Relaxed crystal structures

TcRh2H2 (I4/mmm), relaxed in r2SCAN:
{"group": "I4/mmm", "cell": {"a": 2.753, "c": 12.167}, "sites": [["Tc", "2a", 0, 0, 0], ["Rh", "4e", 0, 0, 0.3451], ["H", "4e", 0, 0, 0.1789]]}

Rh2IrH2 (I4/mmm), relaxed in r2SCAN:
{"group": "I4/mmm", "cell": {"a": 2.77, "c": 12.188}, "sites": [["Ir", "2a", 0, 0, 0], ["Rh", "4e", 0, 0, 0.3435], ["H", "4e", 0, 0, 0.1926]]}
